Relaxed structures from a DFT study of Ir(CH2CHCH2)(CO)2 adsorbed on Si-terminated IrSi(011) (axes b < a < c)

They can include metastable forms and reference structures, such as a clean host or a free molecule. Learned potentials proposed many of the starting structures, and made any amorphous part.

A slab (C5H5Ir49O2Si48), relaxed in rev-vdW-DF2 with the first 48 atoms held:
109
Lattice="13.176 0 0 -5.5698 11.9409 0 0 0 25" pbc="T T F"
Si 6.923 2.416 6
Si -0.296 2.818 6
Si 2.237 5.401 6
Si 8.194 5.803 6
Si -2.449 8.386 6
Si 3.507 8.788 6
Si 6.04 11.371 6
Si -1.179 11.774 6
Ir 0.398 0.6 6.788
Ir 4.62 2.107 6.788
Ir 8.888 3.585 6.788
Ir -0.066 5.092 6.788
Ir 4.201 6.571 6.788
Ir 8.423 8.078 6.788
Ir -0.485 9.556 6.788
Ir 3.737 11.063 6.788
Ir 6.696 0.194 7.05
Ir 10.963 1.672 7.05
Ir 2.009 3.179 7.05
Ir 6.277 4.657 7.05
Ir -2.677 6.164 7.05
Ir 1.59 7.643 7.05
Ir 5.812 9.15 7.05
Ir -3.096 10.628 7.05
Si 2.703 0.961 7.837
Si 8.66 1.364 7.837
Si 11.193 3.947 7.837
Si 3.973 4.349 7.837
Si 6.506 6.932 7.837
Si -0.713 7.334 7.837
Si 1.82 9.917 7.837
Si 7.777 10.319 7.837
Si 12.434 0.724 8.916
Si 5.215 1.126 8.916
Si 7.747 3.709 8.916
Si 0.528 4.111 8.916
Si 3.061 6.694 8.916
Si 9.018 7.096 8.916
Si -1.625 9.68 8.916
Si 4.331 10.082 8.916
Ir 10.131 0.415 9.704
Ir 1.222 1.894 9.704
Ir 5.444 3.401 9.704
Ir 9.712 4.879 9.704
Ir 0.758 6.386 9.704
Ir 5.025 7.864 9.704
Ir -3.929 9.371 9.704
Ir 0.339 10.849 9.704
Ir 7.519 1.505 9.909
Ir 11.792 2.962 9.901
Ir 2.845 4.515 9.923
Ir 7.107 5.954 9.904
Ir -1.854 7.469 9.897
Ir 6.642 10.459 9.905
Ir -2.264 11.925 9.913
Ir 2.419 8.952 10.034
Si 3.507 2.276 10.714
Si 9.498 2.65 10.724
Si -1.167 5.259 10.69
Si 4.815 5.634 10.731
Si 7.335 8.234 10.702
Si 2.617 11.254 10.732
Si -4.556 11.597 10.731
Si 0.135 8.582 10.761
Si 3.82 8.03 11.827
Si 0.074 2.086 11.868
Si 6.097 2.432 11.868
Si 8.557 5.072 11.862
Si -3.251 8.437 11.865
Si -0.822 11.045 11.853
Si 5.211 11.394 11.868
Si 1.348 5.563 11.952
Ir 2.12 3.249 12.525
Ir 6.239 4.77 12.539
Ir -2.563 6.201 12.491
Ir 5.915 9.166 12.465
Ir 6.822 0.222 12.572
Ir 10.931 1.79 12.563
Ir -3.114 10.757 12.575
Ir -0.544 4.265 12.697
Ir 4.152 1.293 12.761
Ir 8.334 2.858 12.771
Ir 3.615 5.807 12.801
Ir 7.987 7.256 12.751
Ir -1.022 8.768 12.78
Ir 7.456 11.792 12.776
Ir 3.257 10.202 12.924
Ir 1.627 7.755 13.045
Si 9.035 0.652 13.36
Si 1.823 1.03 13.394
Si 4.372 3.567 13.408
Si 10.327 4.01 13.397
Si 5.743 6.906 13.414
Si 8.161 9.542 13.384
Si 0.847 10.026 13.452
Si -0.443 6.511 13.646
Ir 4.075 8.068 14.606
C 3.804 10.089 14.897
C 1.32 7.443 15.232
C 0.152 6.478 15.431
H 1.035 8.442 15.591
H 0.494 5.46 15.681
H 2.825 5.97 15.718
C 2.635 7.051 15.806
O 3.97 10.86 15.785
C 5.209 7.965 16.071
H -0.57 6.811 16.193
H 2.736 7.354 16.861
O 5.89 7.923 17.004

A slab (C5H5Ir49O2Si48), relaxed in rev-vdW-DF2 with the first 48 atoms held:
109
Lattice="13.176 0 0 -5.5698 11.9409 0 0 0 25" pbc="T T F"
Si 6.923 2.416 6
Si -0.296 2.818 6
Si 2.237 5.401 6
Si 8.194 5.803 6
Si -2.449 8.386 6
Si 3.507 8.788 6
Si 6.04 11.371 6
Si -1.179 11.774 6
Ir 0.398 0.6 6.788
Ir 4.62 2.107 6.788
Ir 8.888 3.585 6.788
Ir -0.066 5.092 6.788
Ir 4.201 6.571 6.788
Ir 8.423 8.078 6.788
Ir -0.485 9.556 6.788
Ir 3.737 11.063 6.788
Ir 6.696 0.194 7.05
Ir 10.963 1.672 7.05
Ir 2.009 3.179 7.05
Ir 6.277 4.657 7.05
Ir -2.677 6.164 7.05
Ir 1.59 7.643 7.05
Ir 5.812 9.15 7.05
Ir -3.096 10.628 7.05
Si 2.703 0.961 7.837
Si 8.66 1.364 7.837
Si 11.193 3.947 7.837
Si 3.973 4.349 7.837
Si 6.506 6.932 7.837
Si -0.713 7.334 7.837
Si 1.82 9.917 7.837
Si 7.777 10.319 7.837
Si 12.434 0.724 8.916
Si 5.215 1.126 8.916
Si 7.747 3.709 8.916
Si 0.528 4.111 8.916
Si 3.061 6.694 8.916
Si 9.018 7.096 8.916
Si -1.625 9.68 8.916
Si 4.331 10.082 8.916
Ir 10.131 0.415 9.704
Ir 1.222 1.894 9.704
Ir 5.444 3.401 9.704
Ir 9.712 4.879 9.704
Ir 0.758 6.386 9.704
Ir 5.025 7.864 9.704
Ir -3.929 9.371 9.704
Ir 0.339 10.849 9.704
Ir 7.527 1.502 9.919
Ir -1.381 2.967 9.914
Ir 2.834 4.49 9.912
Ir -1.859 7.455 9.936
Ir 2.43 8.944 9.89
Ir 6.643 10.474 9.912
Ir 7.136 6.002 9.972
Ir -2.261 11.934 9.952
Si 3.506 2.283 10.739
Si -1.158 5.238 10.734
Si 4.815 5.637 10.727
Si 7.292 8.292 10.721
Si 0.135 8.616 10.706
Si 2.635 11.222 10.737
Si 9.526 2.625 10.751
Si -4.549 11.605 10.769
Si 8.613 5.027 11.85
Si -3.264 8.47 11.787
Si 0.084 2.116 11.897
Si 6.132 2.458 11.885
Si 1.391 5.469 11.929
Si 3.914 8.084 11.876
Si -0.786 11.08 11.895
Si 5.255 11.426 11.896
Ir 1.584 7.802 12.498
Ir 6.841 0.248 12.588
Ir 10.974 1.803 12.641
Ir 2.131 3.25 12.576
Ir 6.272 4.791 12.561
Ir 5.978 9.196 12.602
Ir -2.558 6.277 12.653
Ir 7.994 7.21 12.715
Ir -3.08 10.724 12.664
Ir 4.174 1.325 12.786
Ir 8.379 2.848 12.792
Ir -0.538 4.313 12.79
Ir 3.663 5.841 12.775
Ir -1.032 8.802 12.766
Ir 3.307 10.26 12.785
Ir 7.496 11.799 12.816
Si 9.093 0.591 13.425
Si 1.851 1.03 13.425
Si 4.397 3.607 13.401
Si 5.652 6.986 13.427
Si 0.963 9.95 13.389
Si 8.179 9.563 13.498
Si 10.36 3.954 13.564
Si -0.247 6.617 13.635
C 10.038 6.099 14.51
Ir -3.382 8.062 14.742
O 9.93 4.992 15.127
H -1.1 9.529 15.544
C -0.328 6.774 15.565
H 0.593 7.318 15.837
H -0.256 5.763 15.995
C -1.516 7.487 16.15
C 8.563 8.215 16.111
C -1.771 8.872 16.099
H -2.051 6.926 16.921
H -2.299 9.339 16.931
O 7.811 8.267 16.989

A slab (C5H5Ir49O2Si48), relaxed in rev-vdW-DF2 with the first 48 atoms held:
109
Lattice="13.176 0 0 -5.5698 11.9409 0 0 0 25" pbc="T T F"
Si 6.923 2.416 6
Si -0.296 2.818 6
Si 2.237 5.401 6
Si 8.194 5.803 6
Si -2.449 8.386 6
Si 3.507 8.788 6
Si 6.04 11.371 6
Si -1.179 11.774 6
Ir 0.398 0.6 6.788
Ir 4.62 2.107 6.788
Ir 8.888 3.585 6.788
Ir -0.066 5.092 6.788
Ir 4.201 6.571 6.788
Ir 8.423 8.078 6.788
Ir -0.485 9.556 6.788
Ir 3.737 11.063 6.788
Ir 6.696 0.194 7.05
Ir 10.963 1.672 7.05
Ir 2.009 3.179 7.05
Ir 6.277 4.657 7.05
Ir -2.677 6.164 7.05
Ir 1.59 7.643 7.05
Ir 5.812 9.15 7.05
Ir -3.096 10.628 7.05
Si 2.703 0.961 7.837
Si 8.66 1.364 7.837
Si 11.193 3.947 7.837
Si 3.973 4.349 7.837
Si 6.506 6.932 7.837
Si -0.713 7.334 7.837
Si 1.82 9.917 7.837
Si 7.777 10.319 7.837
Si 12.434 0.724 8.916
Si 5.215 1.126 8.916
Si 7.747 3.709 8.916
Si 0.528 4.111 8.916
Si 3.061 6.694 8.916
Si 9.018 7.096 8.916
Si -1.625 9.68 8.916
Si 4.331 10.082 8.916
Ir 10.131 0.415 9.704
Ir 1.222 1.894 9.704
Ir 5.444 3.401 9.704
Ir 9.712 4.879 9.704
Ir 0.758 6.386 9.704
Ir 5.025 7.864 9.704
Ir -3.929 9.371 9.704
Ir 0.339 10.849 9.704
Ir 7.519 1.491 9.91
Ir -1.381 2.965 9.903
Ir 7.131 5.963 9.892
Ir -1.863 7.465 9.902
Ir 2.427 8.935 9.872
Ir 6.636 10.451 9.915
Ir -2.26 11.932 9.912
Ir 2.838 4.511 9.976
Si 4.862 5.646 10.649
Si 3.508 2.268 10.747
Si 9.498 2.643 10.723
Si -1.2 5.253 10.716
Si 7.301 8.238 10.74
Si 0.12 8.623 10.691
Si 2.63 11.205 10.726
Si -4.556 11.598 10.723
Si 0.07 2.073 11.88
Si 6.091 2.409 11.874
Si 8.557 5.064 11.87
Si 1.303 5.403 11.88
Si 3.895 8.016 11.874
Si -3.283 8.397 11.88
Si -0.81 11.012 11.886
Si 5.22 11.377 11.883
Ir 1.556 7.763 12.434
Ir 6.213 4.762 12.455
Ir 6.816 0.197 12.558
Ir 10.928 1.786 12.559
Ir 2.089 3.172 12.615
Ir -2.558 6.185 12.553
Ir 5.923 9.151 12.591
Ir -3.12 10.734 12.555
Ir -0.565 4.255 12.738
Ir 3.548 5.722 12.67
Ir -1.048 8.742 12.733
Ir 4.17 1.267 12.764
Ir 8.323 2.819 12.762
Ir 7.958 7.237 12.78
Ir 3.282 10.216 12.776
Ir 7.453 11.763 12.768
Si 9.059 0.566 13.386
Si 1.824 0.977 13.406
Si 10.287 3.99 13.42
Si 8.172 9.522 13.409
Si 0.938 9.896 13.385
Si 5.667 6.909 13.48
Si 4.471 3.502 13.566
Si -0.293 6.541 13.603
C 3.861 5.935 14.628
H -0.002 3.738 15.11
Ir 2.902 4.331 15.118
O 4.819 6.651 15.101
C 0.079 6.539 15.49
H 0.573 7.498 15.709
C 0.648 4.077 15.925
H -0.928 6.602 15.951
C 0.799 5.42 16.177
H 0.897 3.332 16.684
C 3.664 3.979 16.769
H 1.327 5.706 17.093
O 4.217 3.741 17.761

A slab (C5H5Ir49O2Si48), relaxed in rev-vdW-DF2 with the first 48 atoms held:
109
Lattice="13.176 0 0 -5.5698 11.9409 0 0 0 25" pbc="T T F"
Si 6.923 2.416 6
Si -0.296 2.818 6
Si 2.237 5.401 6
Si 8.194 5.803 6
Si -2.449 8.386 6
Si 3.507 8.788 6
Si 6.04 11.371 6
Si -1.179 11.774 6
Ir 0.398 0.6 6.788
Ir 4.62 2.107 6.788
Ir 8.888 3.585 6.788
Ir -0.066 5.092 6.788
Ir 4.201 6.571 6.788
Ir 8.423 8.078 6.788
Ir -0.485 9.556 6.788
Ir 3.737 11.063 6.788
Ir 6.696 0.194 7.05
Ir 10.963 1.672 7.05
Ir 2.009 3.179 7.05
Ir 6.277 4.657 7.05
Ir -2.677 6.164 7.05
Ir 1.59 7.643 7.05
Ir 5.812 9.15 7.05
Ir -3.096 10.628 7.05
Si 2.703 0.961 7.837
Si 8.66 1.364 7.837
Si 11.193 3.947 7.837
Si 3.973 4.349 7.837
Si 6.506 6.932 7.837
Si -0.713 7.334 7.837
Si 1.82 9.917 7.837
Si 7.777 10.319 7.837
Si 12.434 0.724 8.916
Si 5.215 1.126 8.916
Si 7.747 3.709 8.916
Si 0.528 4.111 8.916
Si 3.061 6.694 8.916
Si 9.018 7.096 8.916
Si -1.625 9.68 8.916
Si 4.331 10.082 8.916
Ir 10.131 0.415 9.704
Ir 1.222 1.894 9.704
Ir 5.444 3.401 9.704
Ir 9.712 4.879 9.704
Ir 0.758 6.386 9.704
Ir 5.025 7.864 9.704
Ir -3.929 9.371 9.704
Ir 0.339 10.849 9.704
Ir 7.521 1.507 9.912
Ir 2.824 4.474 9.897
Ir 7.112 5.957 9.903
Ir -1.853 7.474 9.905
Ir 6.637 10.454 9.918
Ir -2.261 11.926 9.903
Ir -1.353 3.037 9.989
Ir 2.418 8.943 9.98
Si 3.536 2.261 10.732
Si 9.505 2.646 10.741
Si -1.191 5.307 10.744
Si 4.822 5.62 10.716
Si 7.319 8.235 10.737
Si 0.118 8.616 10.74
Si 2.617 11.249 10.716
Si -4.553 11.59 10.726
Si 1.416 5.422 11.78
Si 0.075 2.036 11.852
Si 6.074 2.494 11.929
Si 8.581 5.077 11.88
Si 3.933 8.067 11.858
Si -3.224 8.406 11.873
Si -0.787 11.07 11.867
Si 5.244 11.411 11.885
Ir 2.138 3.2 12.528
Ir -3.08 10.748 12.547
Ir 6.822 0.268 12.569
Ir 10.944 1.783 12.599
Ir 6.266 4.798 12.561
Ir -2.505 6.177 12.604
Ir 5.958 9.192 12.586
Ir 1.684 7.708 12.735
Ir 3.274 10.25 12.732
Ir 4.18 1.312 12.782
Ir 8.343 2.84 12.787
Ir 3.705 5.799 12.785
Ir 8.004 7.267 12.78
Ir -0.97 8.796 12.817
Ir 7.49 11.78 12.793
Ir -0.494 4.143 12.861
Si 9.075 0.582 13.401
Si 1.87 0.988 13.411
Si 10.312 3.98 13.44
Si 5.67 6.967 13.426
Si 8.226 9.537 13.409
Si 0.941 10.023 13.409
Si 4.358 3.588 13.679
Si -0.565 6.687 13.827
Ir 1.382 5.425 14.399
C 2.094 7.39 14.68
C 0.298 3.761 14.759
O 0.049 2.96 15.597
C 3.993 3.725 15.573
O 2.532 7.98 15.61
C 3.238 4.995 15.844
H 3.844 5.901 15.77
H 3.422 2.832 15.873
H 4.938 3.744 16.146
C 2.003 5.122 16.513
H 1.516 4.233 16.916
H 1.791 6.061 17.027

A slab (C5H5Ir49O2Si48), relaxed in rev-vdW-DF2 with the first 48 atoms held:
109
Lattice="13.176 0 0 -5.5698 11.9409 0 0 0 25" pbc="T T F"
Si 6.923 2.416 6
Si -0.296 2.818 6
Si 2.237 5.401 6
Si 8.194 5.803 6
Si -2.449 8.386 6
Si 3.507 8.788 6
Si 6.04 11.371 6
Si -1.179 11.774 6
Ir 0.398 0.6 6.788
Ir 4.62 2.107 6.788
Ir 8.888 3.585 6.788
Ir -0.066 5.092 6.788
Ir 4.201 6.571 6.788
Ir 8.423 8.078 6.788
Ir -0.485 9.556 6.788
Ir 3.737 11.063 6.788
Ir 6.696 0.194 7.05
Ir 10.963 1.672 7.05
Ir 2.009 3.179 7.05
Ir 6.277 4.657 7.05
Ir -2.677 6.164 7.05
Ir 1.59 7.643 7.05
Ir 5.812 9.15 7.05
Ir -3.096 10.628 7.05
Si 2.703 0.961 7.837
Si 8.66 1.364 7.837
Si 11.193 3.947 7.837
Si 3.973 4.349 7.837
Si 6.506 6.932 7.837
Si -0.713 7.334 7.837
Si 1.82 9.917 7.837
Si 7.777 10.319 7.837
Si 12.434 0.724 8.916
Si 5.215 1.126 8.916
Si 7.747 3.709 8.916
Si 0.528 4.111 8.916
Si 3.061 6.694 8.916
Si 9.018 7.096 8.916
Si -1.625 9.68 8.916
Si 4.331 10.082 8.916
Ir 10.131 0.415 9.704
Ir 1.222 1.894 9.704
Ir 5.444 3.401 9.704
Ir 9.712 4.879 9.704
Ir 0.758 6.386 9.704
Ir 5.025 7.864 9.704
Ir -3.929 9.371 9.704
Ir 0.339 10.849 9.704
Ir 7.523 1.5 9.914
Ir -1.357 2.995 9.941
Ir 7.104 5.952 9.913
Ir -1.844 7.486 9.893
Ir 2.429 8.956 9.931
Ir 6.637 10.456 9.914
Ir -2.261 11.929 9.905
Ir 2.825 4.455 9.97
Si 3.517 2.25 10.749
Si 9.501 2.656 10.74
Si -1.18 5.284 10.689
Si 7.313 8.233 10.723
Si 0.135 8.631 10.729
Si -4.549 11.598 10.711
Si 4.803 5.637 10.77
Si 2.622 11.236 10.751
Si 1.471 5.43 11.816
Si 0.155 2.081 11.866
Si 6.158 2.484 11.867
Si 8.599 5.067 11.906
Si 3.889 8.077 11.885
Si -3.263 8.423 11.857
Si -0.762 11.113 11.872
Si 5.235 11.428 11.879
Ir 10.975 1.824 12.538
Ir -2.53 6.203 12.487
Ir 6.847 0.277 12.612
Ir 6.287 4.833 12.59
Ir 1.579 7.758 12.558
Ir 5.946 9.208 12.563
Ir -3.076 10.754 12.551
Ir -0.488 4.228 12.678
Ir 4.192 1.352 12.824
Ir 8.386 2.865 12.8
Ir 7.981 7.273 12.776
Ir -1.025 8.851 12.76
Ir 3.304 10.28 12.793
Ir 7.491 11.79 12.771
Ir 3.676 5.838 12.912
Ir 2.113 3.247 12.995
Si 9.117 0.629 13.438
Si 1.885 0.924 13.41
Si 5.657 7.019 13.449
Si 8.209 9.549 13.398
Si 0.964 9.979 13.41
Si 4.512 3.595 13.459
Si -0.468 6.675 13.47
Si 10.388 4.03 13.583
Ir 1.265 5.487 14.512
C 1.81 3.53 14.969
C 10.626 4.219 15.557
C 2.276 6.545 15.671
H 10.151 5.165 15.848
H -0.723 3.1 15.851
H 10.058 3.348 15.922
C -1.147 4.11 15.887
O 1.866 2.897 15.973
C -0.285 5.15 16.276
O 2.843 7.223 16.42
H -0.743 6.117 16.505
H 0.512 4.851 16.96
